Relaxed structures from a DFT study of interstitial O at the coincidence interface of NiAl(110) with Ta-terminated WC-type TaN(0001)

They can include metastable forms and reference structures, such as a clean host or a free molecule. Learned potentials proposed many of the starting structures, and made any amorphous part.

A periodic cell (Al78N60Ni78OTa80), relaxed in r2SCAN with the first 66 atoms held:
297
Lattice="-8.5906 8.0993 0 -5.7271 -12.149 0 -0.0582 0.4346 23.472" pbc="T T T"
Ni -6.718 -8.091 0.208
Ni -8.602 -3.862 0.227
Ni -9.191 -7.837 0.317
Ni -6.102 -4.305 0.259
Ni -3.56 -4.176 0.258
Ni -12.082 -3.805 0.308
Ni -11.728 -0.152 0.332
Ni -0.564 -0.095 0.284
Ni -8.913 0.208 0.302
Ni -9.167 4.173 0.252
Ni -5.968 4.305 0.345
Al -4.942 -9.923 0.364
Al -4.818 -6.424 0.356
Al -10.448 -5.653 0.384
Al -2.179 -2.166 0.442
Al -10.343 -2.115 0.378
Al -7.555 -1.764 0.414
Al -1.997 1.885 0.4
Al -10.459 2.085 0.374
Al -7.443 2.376 0.408
Al -7.668 6.096 0.378
Al -4.993 -2.033 0.492
Ni -3.462 -0.178 0.512
Ni -6.156 0.343 0.475
Al -4.598 2.141 0.517
Al -7.687 -6.005 0.758
N -4.347 -6.405 20.047
N -5.057 -9.253 20.054
N -7.192 -7.238 20.104
N -9.377 -5.212 20.108
N -6.496 -4.389 20.088
N -3.619 -3.574 20.053
N -11.529 -3.186 20.069
N -8.662 -2.391 20.101
N -5.774 -1.571 20.094
N -2.891 -0.736 20.09
N -10.801 -0.348 20.075
N -7.946 0.446 20.101
N -5.075 1.257 20.11
N -2.199 2.089 20.079
N -10.095 2.502 20.054
N -7.24 3.281 20.074
N -4.354 4.089 20.077
N -9.35 5.323 20.077
N -6.504 6.116 20.08
N -8.64 8.171 20.066
Ta -6.258 -10.439 21.516
Ta -8.389 -8.433 21.543
Ta -5.473 -7.631 21.539
Ta -10.57 -6.49 21.504
Ta -4.807 -4.744 21.475
Ta -12.706 -4.4 21.525
Ta -6.971 -2.798 21.55
Ta -4.045 -1.955 21.532
Ta -12.017 -1.556 21.528
Ta -1.183 -1.141 21.531
Ta -9.159 -0.771 21.541
Ta -11.3 1.288 21.519
Ta -8.502 2.066 21.524
Ta -5.632 2.887 21.543
Ta -10.563 4.123 21.522
Ta -7.689 4.861 21.549
Ta -7.681 -5.612 21.599
Ta -9.924 -3.611 21.555
Ta -6.274 0.002 21.598
Ta -3.388 0.92 21.597
Ni -3.372 -6.104 2.346
Ni -11.923 -1.976 2.34
Ni -6.298 -10.115 2.406
Al -4.808 -8.12 2.395
Ni -11.878 -5.944 2.371
Al -4.802 -4.056 2.41
Al -13.404 -3.994 2.35
Al -1.961 -4.043 2.373
Al -10.436 -3.925 2.393
Ni -8.958 -1.932 2.427
Al -1.953 -0.015 2.423
Al -10.43 0.05 2.374
Ni -9.014 2.12 2.378
Al -7.599 4.175 2.379
Ni -9.118 6.11 2.378
Al -7.693 -8.075 2.47
Ni -6.158 -6.077 2.53
Al -7.576 -3.97 2.461
Ni -3.457 -2.013 2.507
Ni -6.22 -1.934 2.538
Al -7.601 0.129 2.452
Al -4.803 0.068 2.516
Ni -3.334 2.049 2.525
Ni -6.147 2.14 2.495
Al -4.751 4.147 2.455
Ni -9.128 -5.994 2.574
Ni -11.929 -3.968 4.36
Ni -3.359 -3.979 4.42
Al -13.365 -1.973 4.388
Al -10.476 -1.967 4.408
Al -1.914 -1.986 4.441
Ni -11.901 0.035 4.395
Ni -0.485 0.033 4.399
Al -10.489 2.081 4.396
Ni -9.056 4.117 4.379
Al -7.621 6.131 4.396
Al -7.638 -10.079 4.483
Ni -6.214 -8.052 4.454
Ni -9.087 -8.033 4.515
Al -10.525 -6.007 4.508
Al -7.637 -6.028 4.514
Al -4.743 -6.042 4.459
Ni -9.043 -4 4.46
Ni -6.207 -4.027 4.481
Al -7.63 -1.968 4.515
Al -4.806 -1.97 4.533
Ni -3.358 0.034 4.504
Ni -9.043 0.064 4.462
Ni -6.214 0.077 4.537
Al -7.629 2.099 4.474
Al -4.766 2.081 4.534
Ni -6.183 4.096 4.457
Ni -6.18 -10.053 6.437
Al -4.744 -8.041 6.43
Ni -3.33 -5.991 6.434
Al -13.36 -3.996 6.38
Al -10.485 -4.007 6.431
Ni -11.924 -1.985 6.422
Al -10.495 0.052 6.435
Al -1.898 0.053 6.439
Al -10.477 4.106 6.422
Al -7.603 4.084 6.449
Ni -9.031 6.116 6.437
Al -7.622 -8.034 6.506
Ni -11.943 -6.01 6.487
Ni -6.19 -6.029 6.514
Al -7.636 -3.996 6.53
Al -4.805 -3.98 6.455
Ni -9.076 -1.981 6.491
Ni -3.318 -1.978 6.497
Al -7.65 0.05 6.539
Ni -9.076 2.082 6.474
Ni -3.316 2.084 6.529
Ni -9.073 -6.033 6.556
Ni -6.227 -1.953 6.571
Al -4.761 0.052 6.554
Ni -6.191 2.048 6.563
Al -4.779 4.092 6.55
Ni -11.948 -4.02 8.345
Ni -3.394 -3.962 8.36
Ni -11.902 0.022 8.427
Ni -0.465 0.083 8.364
Ni -9.01 4.035 8.404
Al -7.554 -9.994 8.522
Ni -6.123 -7.961 8.472
Al -4.736 -5.97 8.496
Ni -9.117 -4.023 8.535
Al -13.36 -1.951 8.472
Al -10.509 -2.026 8.486
Al -4.721 -1.905 8.544
Al -1.82 -1.948 8.489
Ni -9.151 0.017 8.526
Ni -3.223 0.076 8.521
Al -7.676 1.996 8.544
Al -10.548 2.052 8.469
Al -7.639 6.032 8.506
Ni -9.008 -8.023 8.568
Al -10.549 -6.095 8.556
Al -7.609 -5.952 8.568
Ni -6.164 -3.928 8.576
Al -7.682 -1.975 8.579
Ni -6.213 0.046 8.611
Al -4.686 2.05 8.591
Ni -6.225 3.981 8.602
Al -13.382 -4.117 10.221
Al -10.561 4.113 10.181
Ni -6.125 -9.66 10.532
Al -4.557 -7.947 10.469
Al -10.722 -4.23 10.473
Ni -11.935 -2.226 10.455
Al -10.572 -0.123 10.545
Al -1.769 0.261 10.485
Al -7.451 -7.72 10.555
Ni -5.965 -5.804 10.599
Ni -3.463 -5.775 10.625
Al -7.681 -4.035 10.569
Al -4.711 -3.609 10.567
Ni -6.385 -1.787 10.643
Al -4.625 -0.13 10.572
Al -7.813 0.209 10.588
Ni -5.96 1.846 10.639
Al -7.637 3.652 10.607
Al -4.703 4.078 10.578
Ni -9.183 -5.984 10.706
Ni -9.148 -2.109 10.656
Ni -2.846 -1.799 10.734
Ni -9.584 2.043 10.743
Ni -3.123 2.218 10.676
Ni -8.954 5.683 10.681
Ni -6.415 5.903 10.702
O -8.701 8.137 11.738
Ta -11.998 -1.492 12.821
Ta -10.556 4.101 12.822
Ta -6.324 -10.46 12.917
Ta -8.507 -8.441 12.913
Ta -5.638 -7.633 12.889
Ta -10.564 -6.401 12.896
Ta -7.69 -5.664 12.887
Ta -4.852 -4.868 12.921
Ta -12.672 -4.37 12.878
Ta -9.781 -3.561 12.886
Ta -6.985 -2.778 12.9
Ta -4.199 -2.003 12.871
Ta -1.271 -1.207 12.923
Ta -9.117 -0.722 12.906
Ta -6.279 0.06 12.901
Ta -3.44 0.848 12.879
Ta -11.255 1.285 12.872
Ta -8.335 2.081 12.893
Ta -5.576 2.919 12.911
Ta -7.676 4.95 12.945
N -5.1 -9.261 14.332
N -9.355 -5.2 14.348
N -3.656 -3.595 14.322
N -11.5 -3.163 14.314
N -2.941 -0.773 14.337
N -10.795 -0.339 14.341
N -10.061 2.478 14.321
N -9.369 5.325 14.348
N -7.247 -7.237 14.367
N -4.361 -6.437 14.35
N -6.51 -4.412 14.353
N -8.646 -2.36 14.355
N -5.803 -1.57 14.36
N -7.918 0.462 14.373
N -5.075 1.274 14.356
N -2.232 2.078 14.351
N -7.214 3.314 14.384
N -4.373 4.128 14.378
N -6.489 6.162 14.354
N -8.655 8.159 14.353
Ta -11.994 -1.559 15.747
Ta -10.561 4.105 15.745
Ta -6.271 -10.469 15.775
Ta -8.422 -8.447 15.784
Ta -5.556 -7.641 15.768
Ta -10.561 -6.408 15.783
Ta -7.702 -5.61 15.782
Ta -4.835 -4.806 15.769
Ta -12.704 -4.383 15.766
Ta -9.844 -3.579 15.769
Ta -6.982 -2.78 15.782
Ta -4.12 -1.972 15.766
Ta -1.261 -1.158 15.777
Ta -9.128 -0.748 15.778
Ta -6.264 0.057 15.785
Ta -3.406 0.863 15.775
Ta -11.275 1.272 15.757
Ta -8.411 2.087 15.777
Ta -5.551 2.897 15.789
Ta -7.697 4.927 15.786
N -5.069 -9.255 17.205
N -7.222 -7.229 17.223
N -4.355 -6.425 17.201
N -9.364 -5.204 17.223
N -6.509 -4.4 17.221
N -3.635 -3.585 17.2
N -11.512 -3.177 17.206
N -8.651 -2.373 17.222
N -5.786 -1.564 17.223
N -2.925 -0.75 17.217
N -10.799 -0.348 17.205
N -7.932 0.459 17.224
N -5.069 1.268 17.229
N -2.213 2.08 17.22
N -10.083 2.49 17.199
N -7.219 3.295 17.224
N -4.358 4.104 17.226
N -9.369 5.322 17.21
N -6.503 6.137 17.217
N -8.648 8.16 17.207
Ta -6.262 -10.465 18.649
Ta -5.547 -7.629 18.65
Ta -4.831 -4.796 18.638
Ta -12.706 -4.397 18.649
Ta -11.99 -1.559 18.644
Ta -11.275 1.277 18.641
Ta -10.556 4.115 18.638
Ta -8.411 -8.446 18.666
Ta -10.559 -6.426 18.659
Ta -7.696 -5.612 18.683
Ta -9.844 -3.59 18.664
Ta -6.983 -2.778 18.669
Ta -4.112 -1.958 18.657
Ta -1.248 -1.15 18.656
Ta -9.129 -0.758 18.663
Ta -6.263 0.051 18.68
Ta -3.399 0.869 18.675
Ta -8.415 2.076 18.657
Ta -5.55 2.881 18.671
Ta -7.697 4.916 18.659

A periodic cell (Al78N60Ni78OTa80), relaxed in r2SCAN with the first 66 atoms held:
297
Lattice="-8.5906 8.0993 0 -5.7271 -12.149 0 -0.0582 0.4346 23.472" pbc="T T T"
Ni -6.718 -8.091 0.208
Ni -8.602 -3.862 0.227
Ni -9.191 -7.837 0.317
Ni -6.102 -4.305 0.259
Ni -3.56 -4.176 0.258
Ni -12.082 -3.805 0.308
Ni -11.728 -0.152 0.332
Ni -0.564 -0.095 0.284
Ni -8.913 0.208 0.302
Ni -9.167 4.173 0.252
Ni -5.968 4.305 0.345
Al -4.942 -9.923 0.364
Al -4.818 -6.424 0.356
Al -10.448 -5.653 0.384
Al -2.179 -2.166 0.442
Al -10.343 -2.115 0.378
Al -7.555 -1.764 0.414
Al -1.997 1.885 0.4
Al -10.459 2.085 0.374
Al -7.443 2.376 0.408
Al -7.668 6.096 0.378
Al -4.993 -2.033 0.492
Ni -3.462 -0.178 0.512
Ni -6.156 0.343 0.475
Al -4.598 2.141 0.517
Al -7.687 -6.005 0.758
N -4.347 -6.405 20.047
N -5.057 -9.253 20.054
N -7.192 -7.238 20.104
N -9.377 -5.212 20.108
N -6.496 -4.389 20.088
N -3.619 -3.574 20.053
N -11.529 -3.186 20.069
N -8.662 -2.391 20.101
N -5.774 -1.571 20.094
N -2.891 -0.736 20.09
N -10.801 -0.348 20.075
N -7.946 0.446 20.101
N -5.075 1.257 20.11
N -2.199 2.089 20.079
N -10.095 2.502 20.054
N -7.24 3.281 20.074
N -4.354 4.089 20.077
N -9.35 5.323 20.077
N -6.504 6.116 20.08
N -8.64 8.171 20.066
Ta -6.258 -10.439 21.516
Ta -8.389 -8.433 21.543
Ta -5.473 -7.631 21.539
Ta -10.57 -6.49 21.504
Ta -4.807 -4.744 21.475
Ta -12.706 -4.4 21.525
Ta -6.971 -2.798 21.55
Ta -4.045 -1.955 21.532
Ta -12.017 -1.556 21.528
Ta -1.183 -1.141 21.531
Ta -9.159 -0.771 21.541
Ta -11.3 1.288 21.519
Ta -8.502 2.066 21.524
Ta -5.632 2.887 21.543
Ta -10.563 4.123 21.522
Ta -7.689 4.861 21.549
Ta -7.681 -5.612 21.599
Ta -9.924 -3.611 21.555
Ta -6.274 0.002 21.598
Ta -3.388 0.92 21.597
Ni -3.382 -6.112 2.346
Ni -11.937 -1.978 2.337
Ni -6.309 -10.119 2.41
Al -4.825 -8.125 2.392
Ni -11.897 -5.953 2.376
Al -4.819 -4.064 2.406
Al -13.415 -3.998 2.358
Al -1.973 -4.048 2.37
Al -10.465 -3.931 2.397
Ni -8.976 -1.94 2.427
Al -10.44 0.044 2.371
Al -1.962 -0.02 2.432
Al -7.615 0.118 2.45
Ni -9.022 2.113 2.373
Al -7.615 4.171 2.376
Ni -9.127 6.107 2.381
Al -7.717 -8.086 2.466
Ni -6.175 -6.084 2.531
Al -7.606 -3.982 2.467
Ni -6.242 -1.95 2.537
Ni -3.468 -2.021 2.508
Al -4.821 0.053 2.517
Ni -3.353 2.029 2.529
Ni -6.166 2.131 2.493
Al -4.771 4.134 2.456
Ni -9.158 -6.004 2.57
Ni -6.24 -8.057 4.447
Ni -11.953 -3.979 4.381
Ni -3.377 -3.989 4.413
Al -13.381 -1.982 4.392
Al -10.502 -1.981 4.41
Al -1.933 -1.993 4.445
Ni -11.914 0.031 4.38
Ni -0.497 0.027 4.423
Al -10.506 2.072 4.391
Ni -9.078 4.104 4.371
Al -7.648 6.123 4.41
Al -7.662 -10.093 4.483
Ni -9.127 -8.053 4.514
Al -4.763 -6.054 4.453
Al -10.564 -6.024 4.518
Al -7.678 -6.046 4.504
Ni -9.097 -4.021 4.466
Ni -6.239 -4.047 4.471
Al -7.667 -1.991 4.518
Al -4.837 -1.988 4.529
Ni -9.069 0.049 4.458
Ni -3.386 0.02 4.51
Ni -6.252 0.051 4.539
Al -7.66 2.083 4.473
Al -4.805 2.062 4.53
Ni -6.224 4.083 4.454
Ni -6.199 -10.072 6.432
Al -4.759 -8.062 6.408
Ni -3.35 -6 6.428
Al -13.382 -4.016 6.421
Al -4.834 -4.003 6.435
Ni -11.934 -1.995 6.428
Al -10.522 0.035 6.437
Al -10.513 4.095 6.415
Al -7.666 -8.063 6.491
Ni -6.231 -6.064 6.487
Ni -11.993 -6.042 6.521
Al -10.546 -4.039 6.481
Al -7.703 -4.028 6.504
Ni -9.13 -2.01 6.503
Ni -3.359 -1.986 6.487
Al -7.696 0.021 6.543
Al -1.926 0.042 6.453
Ni -9.112 2.064 6.475
Ni -3.374 2.064 6.514
Al -7.652 4.068 6.457
Al -4.834 4.068 6.548
Ni -9.071 6.106 6.456
Ni -9.123 -6.067 6.558
Ni -6.269 -1.986 6.57
Al -4.811 0.032 6.553
Ni -6.252 2.023 6.552
Ni -6.142 -8.056 8.428
Ni -3.445 -4.002 8.367
Al -13.344 -2.022 8.439
Ni -11.935 0.007 8.422
Ni -0.511 0.067 8.413
Ni -9.078 4.034 8.406
Al -7.637 -10.027 8.478
Al -4.797 -6.028 8.458
Ni -12.031 -4.103 8.474
Ni -6.257 -3.989 8.46
Al -10.562 -2.083 8.533
Al -1.897 -1.975 8.488
Ni -9.194 -0.03 8.542
Ni -3.276 0.077 8.505
Al -10.581 2.022 8.478
Al -7.715 6.036 8.544
Ni -9.075 -8.053 8.559
Al -10.587 -6.123 8.566
Al -7.641 -6.022 8.551
Ni -9.155 -4.068 8.561
Al -7.717 -2.004 8.587
Al -4.762 -1.91 8.553
Ni -6.281 0.036 8.611
Al -7.736 1.99 8.552
Al -4.767 2.049 8.574
Ni -6.296 3.986 8.608
Al -2.039 -4.031 10.201
Ni -6.155 -9.91 10.391
Al -4.643 -8.149 10.435
Al -4.926 -3.798 10.379
Al -7.438 -7.897 10.507
Ni -3.546 -6.077 10.547
Al -10.737 -4.358 10.544
Al -13.619 -4.123 10.46
Ni -11.989 -2.352 10.534
Al -1.858 0.305 10.533
Ni -6.071 -5.905 10.574
Al -7.7 -4.031 10.56
Ni -6.335 -1.802 10.641
Al -10.631 -0.18 10.56
Al -4.69 -0.026 10.557
Al -7.839 0.178 10.595
Ni -6.082 1.911 10.608
Ni -3.25 2.241 10.638
Al -7.775 3.7 10.593
Al -4.78 4.133 10.577
Ni -9.005 -6.058 10.681
Ni -9.165 -2.13 10.671
Ni -2.938 -1.647 10.662
Ni -9.095 5.78 10.708
Ni -6.545 5.917 10.705
Ni -9.665 2.017 10.789
O -3.653 -3.579 11.723
Ta -6.259 -10.511 12.813
Ta -8.494 -8.446 12.9
Ta -5.595 -7.624 12.879
Ta -10.544 -6.4 12.89
Ta -7.667 -5.66 12.883
Ta -4.816 -4.861 12.927
Ta -12.622 -4.378 12.895
Ta -9.769 -3.551 12.894
Ta -6.978 -2.767 12.897
Ta -4.173 -1.964 12.907
Ta -11.975 -1.503 12.853
Ta -1.212 -1.155 12.874
Ta -9.11 -0.718 12.913
Ta -6.275 0.073 12.904
Ta -3.414 0.856 12.885
Ta -11.229 1.264 12.883
Ta -8.314 2.086 12.893
Ta -5.558 2.906 12.908
Ta -10.502 4.104 12.881
Ta -7.647 4.974 12.946
N -5.068 -9.262 14.322
N -4.344 -6.428 14.347
N -9.335 -5.199 14.345
N -6.486 -4.411 14.348
N -3.624 -3.585 14.347
N -11.472 -3.156 14.338
N -2.928 -0.764 14.331
N -2.212 2.074 14.327
N -10.038 2.489 14.333
N -9.342 5.331 14.341
N -8.627 8.161 14.329
N -7.227 -7.244 14.355
N -8.63 -2.356 14.363
N -5.782 -1.559 14.364
N -10.778 -0.335 14.355
N -7.905 0.47 14.377
N -5.058 1.279 14.357
N -7.193 3.316 14.383
N -4.355 4.127 14.369
N -6.466 6.15 14.367
Ta -6.254 -10.471 15.745
Ta -8.403 -8.449 15.774
Ta -5.542 -7.642 15.76
Ta -10.543 -6.41 15.781
Ta -7.684 -5.611 15.778
Ta -4.822 -4.804 15.774
Ta -12.691 -4.383 15.765
Ta -9.826 -3.578 15.774
Ta -6.965 -2.777 15.781
Ta -4.105 -1.964 15.777
Ta -11.979 -1.555 15.757
Ta -1.243 -1.152 15.76
Ta -9.112 -0.744 15.784
Ta -6.25 0.062 15.788
Ta -3.391 0.866 15.773
Ta -11.262 1.28 15.764
Ta -8.395 2.092 15.781
Ta -5.535 2.899 15.786
Ta -10.542 4.112 15.762
Ta -7.68 4.928 15.788
N -5.063 -9.256 17.197
N -7.211 -7.231 17.218
N -4.347 -6.424 17.203
N -9.351 -5.205 17.223
N -6.499 -4.399 17.221
N -3.625 -3.581 17.206
N -11.502 -3.177 17.209
N -8.639 -2.372 17.223
N -5.777 -1.562 17.226
N -2.911 -0.747 17.216
N -10.788 -0.345 17.21
N -7.922 0.461 17.227
N -5.058 1.27 17.229
N -2.197 2.081 17.21
N -10.072 2.492 17.207
N -7.207 3.296 17.226
N -4.345 4.104 17.223
N -9.356 5.33 17.211
N -6.49 6.138 17.218
N -8.639 8.163 17.2
Ta -6.256 -10.465 18.642
Ta -5.542 -7.63 18.647
Ta -4.827 -4.795 18.64
Ta -12.7 -4.396 18.648
Ta -11.986 -1.559 18.646
Ta -11.27 1.277 18.644
Ta -10.55 4.117 18.642
Ta -8.404 -8.446 18.662
Ta -10.552 -6.426 18.659
Ta -7.69 -5.613 18.681
Ta -9.839 -3.59 18.666
Ta -6.977 -2.777 18.67
Ta -4.105 -1.956 18.66
Ta -1.242 -1.147 18.653
Ta -9.124 -0.757 18.665
Ta -6.257 0.053 18.681
Ta -3.392 0.87 18.673
Ta -8.409 2.077 18.659
Ta -5.543 2.882 18.67
Ta -7.69 4.918 18.66

A periodic cell (Al78N60Ni78OTa80), relaxed in r2SCAN with the first 66 atoms held:
297
Lattice="-8.5906 8.0993 0 -5.7271 -12.149 0 -0.0582 0.4346 23.472" pbc="T T T"
Ni -6.718 -8.091 0.208
Ni -8.602 -3.862 0.227
Ni -9.191 -7.837 0.317
Ni -6.102 -4.305 0.259
Ni -3.56 -4.176 0.258
Ni -12.082 -3.805 0.308
Ni -11.728 -0.152 0.332
Ni -0.564 -0.095 0.284
Ni -8.913 0.208 0.302
Ni -9.167 4.173 0.252
Ni -5.968 4.305 0.345
Al -4.942 -9.923 0.364
Al -4.818 -6.424 0.356
Al -10.448 -5.653 0.384
Al -2.179 -2.166 0.442
Al -10.343 -2.115 0.378
Al -7.555 -1.764 0.414
Al -1.997 1.885 0.4
Al -10.459 2.085 0.374
Al -7.443 2.376 0.408
Al -7.668 6.096 0.378
Al -4.993 -2.033 0.492
Ni -3.462 -0.178 0.512
Ni -6.156 0.343 0.475
Al -4.598 2.141 0.517
Al -7.687 -6.005 0.758
N -4.347 -6.405 20.047
N -5.057 -9.253 20.054
N -7.192 -7.238 20.104
N -9.377 -5.212 20.108
N -6.496 -4.389 20.088
N -3.619 -3.574 20.053
N -11.529 -3.186 20.069
N -8.662 -2.391 20.101
N -5.774 -1.571 20.094
N -2.891 -0.736 20.09
N -10.801 -0.348 20.075
N -7.946 0.446 20.101
N -5.075 1.257 20.11
N -2.199 2.089 20.079
N -10.095 2.502 20.054
N -7.24 3.281 20.074
N -4.354 4.089 20.077
N -9.35 5.323 20.077
N -6.504 6.116 20.08
N -8.64 8.171 20.066
Ta -6.258 -10.439 21.516
Ta -8.389 -8.433 21.543
Ta -5.473 -7.631 21.539
Ta -10.57 -6.49 21.504
Ta -4.807 -4.744 21.475
Ta -12.706 -4.4 21.525
Ta -6.971 -2.798 21.55
Ta -4.045 -1.955 21.532
Ta -12.017 -1.556 21.528
Ta -1.183 -1.141 21.531
Ta -9.159 -0.771 21.541
Ta -11.3 1.288 21.519
Ta -8.502 2.066 21.524
Ta -5.632 2.887 21.543
Ta -10.563 4.123 21.522
Ta -7.689 4.861 21.549
Ta -7.681 -5.612 21.599
Ta -9.924 -3.611 21.555
Ta -6.274 0.002 21.598
Ta -3.388 0.92 21.597
Ni -3.376 -6.098 2.345
Ni -11.924 -1.969 2.339
Ni -6.3 -10.103 2.406
Al -4.811 -8.112 2.394
Ni -11.88 -5.933 2.372
Al -13.406 -3.984 2.352
Al -4.804 -4.046 2.411
Al -1.963 -4.036 2.369
Al -10.437 -3.917 2.398
Ni -8.958 -1.921 2.429
Al -1.953 -0.005 2.423
Al -10.43 0.058 2.371
Al -7.598 0.137 2.449
Ni -9.01 2.128 2.37
Al -7.596 4.185 2.37
Ni -9.12 6.118 2.377
Al -7.694 -8.063 2.473
Ni -6.161 -6.066 2.537
Al -7.578 -3.96 2.465
Ni -3.455 -2.004 2.509
Ni -6.218 -1.923 2.541
Al -4.8 0.077 2.517
Ni -6.143 2.149 2.488
Ni -3.333 2.062 2.523
Al -4.749 4.16 2.45
Ni -9.126 -5.982 2.579
Ni -3.354 -3.959 4.417
Ni -11.937 -3.942 4.368
Al -1.909 -1.964 4.44
Al -13.368 -1.949 4.387
Al -10.475 -1.948 4.408
Ni -11.9 0.059 4.388
Ni -0.488 0.056 4.406
Al -10.481 2.099 4.382
Ni -9.05 4.133 4.362
Ni -6.186 4.118 4.437
Al -7.622 6.155 4.395
Al -7.642 -10.055 4.481
Ni -9.093 -8.012 4.516
Ni -6.216 -8.025 4.457
Al -10.532 -5.982 4.512
Al -7.642 -6.005 4.521
Al -4.74 -6.019 4.461
Ni -9.048 -3.982 4.472
Ni -6.204 -4.01 4.49
Al -7.632 -1.954 4.519
Al -4.802 -1.953 4.534
Ni -9.038 0.081 4.451
Ni -6.213 0.089 4.539
Ni -3.354 0.055 4.506
Al -7.623 2.116 4.463
Al -4.77 2.101 4.529
Ni -6.191 -10.011 6.427
Al -4.74 -8.002 6.429
Ni -3.297 -5.96 6.416
Al -13.37 -3.955 6.391
Al -10.52 -3.977 6.446
Ni -11.925 -1.944 6.409
Al -10.484 0.077 6.428
Al -10.457 4.14 6.401
Al -7.596 4.117 6.429
Ni -9.025 6.156 6.437
Al -7.631 -7.996 6.513
Ni -11.959 -5.971 6.498
Ni -6.189 -5.994 6.517
Al -7.634 -3.972 6.543
Al -4.783 -3.952 6.464
Ni -9.079 -1.968 6.503
Ni -3.308 -1.944 6.493
Al -7.651 0.07 6.538
Al -1.896 0.093 6.453
Ni -9.063 2.109 6.452
Ni -3.325 2.124 6.517
Al -4.791 4.125 6.543
Ni -9.089 -5.995 6.563
Ni -6.22 -1.932 6.566
Al -4.757 0.083 6.554
Ni -6.204 2.068 6.554
Ni -12.022 -3.984 8.409
Ni -3.316 -3.925 8.358
Al -13.362 -1.906 8.429
Ni -11.881 0.056 8.422
Ni -0.465 0.137 8.397
Ni -8.986 4.107 8.371
Al -7.58 -9.955 8.517
Ni -6.12 -7.927 8.486
Al -4.683 -5.944 8.451
Ni -9.174 -4.002 8.516
Al -10.524 -2 8.491
Al -4.709 -1.87 8.535
Al -1.82 -1.896 8.483
Ni -9.148 0.034 8.528
Ni -3.219 0.127 8.533
Al -10.511 2.09 8.459
Al -7.644 6.117 8.527
Ni -9.044 -7.99 8.57
Al -10.573 -6.053 8.559
Al -7.618 -5.936 8.563
Ni -6.118 -3.898 8.593
Al -7.67 -1.953 8.573
Ni -6.214 0.072 8.605
Al -7.682 2.028 8.555
Al -4.715 2.089 8.577
Ni -6.247 4.034 8.584
Al -10.436 4.167 10.188
Al -13.553 -3.98 10.427
Al -7.753 -3.984 10.447
Ni -11.987 -2.161 10.426
Ni -6.105 -9.75 10.493
Al -4.555 -7.955 10.46
Al -7.485 -7.755 10.543
Ni -5.9 -5.941 10.46
Al -10.782 -4.162 10.484
Al -4.535 -3.59 10.517
Al -10.57 -0.102 10.547
Al -1.807 0.304 10.543
Ni -3.405 -5.763 10.587
Ni -6.306 -1.766 10.607
Al -4.615 -0.071 10.574
Al -7.806 0.187 10.588
Ni -6.017 1.886 10.617
Ni -3.191 2.249 10.647
Al -7.656 3.735 10.591
Al -4.743 4.113 10.58
Ni -9.244 -5.919 10.7
Ni -9.164 -2.106 10.672
Ni -2.832 -1.79 10.733
Ni -9.555 2.045 10.736
Ni -8.905 5.916 10.714
Ni -6.39 5.971 10.692
O -6.571 -4.469 11.795
Ta -6.291 -10.526 12.838
Ta -11.997 -1.507 12.821
Ta -10.555 4.108 12.818
Ta -8.502 -8.472 12.914
Ta -5.637 -7.663 12.887
Ta -10.572 -6.415 12.907
Ta -7.729 -5.685 12.933
Ta -4.871 -4.843 12.929
Ta -12.649 -4.401 12.884
Ta -9.818 -3.558 12.902
Ta -7.008 -2.76 12.927
Ta -4.183 -1.993 12.861
Ta -1.249 -1.184 12.888
Ta -9.13 -0.713 12.914
Ta -6.277 0.058 12.895
Ta -3.426 0.85 12.892
Ta -11.267 1.291 12.871
Ta -8.331 2.087 12.883
Ta -5.571 2.905 12.911
Ta -7.673 4.967 12.955
N -5.085 -9.268 14.32
N -4.362 -6.436 14.345
N -3.661 -3.603 14.316
N -11.497 -3.164 14.337
N -2.938 -0.773 14.33
N -10.8 -0.338 14.34
N -2.226 2.062 14.341
N -10.062 2.481 14.316
N -9.364 5.327 14.343
N -8.647 8.147 14.334
N -7.25 -7.252 14.372
N -9.356 -5.216 14.362
N -6.523 -4.405 14.385
N -8.649 -2.355 14.363
N -5.815 -1.569 14.355
N -7.923 0.468 14.37
N -5.074 1.269 14.356
N -7.212 3.311 14.382
N -4.374 4.113 14.38
N -6.49 6.141 14.374
Ta -11.994 -1.559 15.749
Ta -10.562 4.105 15.74
Ta -6.267 -10.477 15.753
Ta -8.42 -8.456 15.784
Ta -5.555 -7.643 15.763
Ta -10.56 -6.419 15.791
Ta -7.704 -5.617 15.8
Ta -4.836 -4.808 15.775
Ta -12.706 -4.388 15.765
Ta -9.843 -3.582 15.777
Ta -6.987 -2.776 15.794
Ta -4.124 -1.975 15.761
Ta -1.259 -1.159 15.763
Ta -9.13 -0.746 15.781
Ta -6.267 0.057 15.784
Ta -3.405 0.858 15.774
Ta -11.277 1.275 15.756
Ta -8.412 2.087 15.774
Ta -5.551 2.89 15.79
Ta -7.699 4.92 15.789
N -5.071 -9.259 17.197
N -7.22 -7.236 17.227
N -4.356 -6.427 17.202
N -9.365 -5.207 17.232
N -6.509 -4.401 17.227
N -3.635 -3.584 17.2
N -11.514 -3.179 17.207
N -8.654 -2.373 17.228
N -5.786 -1.564 17.225
N -2.924 -0.753 17.212
N -10.8 -0.348 17.206
N -7.933 0.459 17.225
N -5.07 1.264 17.23
N -2.208 2.075 17.214
N -10.084 2.491 17.198
N -7.22 3.292 17.226
N -4.357 4.098 17.228
N -9.371 5.322 17.207
N -6.503 6.134 17.22
N -8.649 8.158 17.202
Ta -6.261 -10.467 18.643
Ta -5.546 -7.632 18.649
Ta -4.831 -4.796 18.639
Ta -12.707 -4.398 18.649
Ta -11.991 -1.56 18.644
Ta -11.276 1.276 18.64
Ta -10.557 4.115 18.637
Ta -8.41 -8.449 18.666
Ta -10.56 -6.428 18.662
Ta -7.696 -5.614 18.688
Ta -9.846 -3.591 18.668
Ta -6.983 -2.778 18.673
Ta -4.111 -1.959 18.656
Ta -1.248 -1.151 18.653
Ta -9.13 -0.758 18.665
Ta -6.263 0.051 18.68
Ta -3.398 0.867 18.674
Ta -8.416 2.076 18.657
Ta -5.55 2.879 18.671
Ta -7.697 4.915 18.66
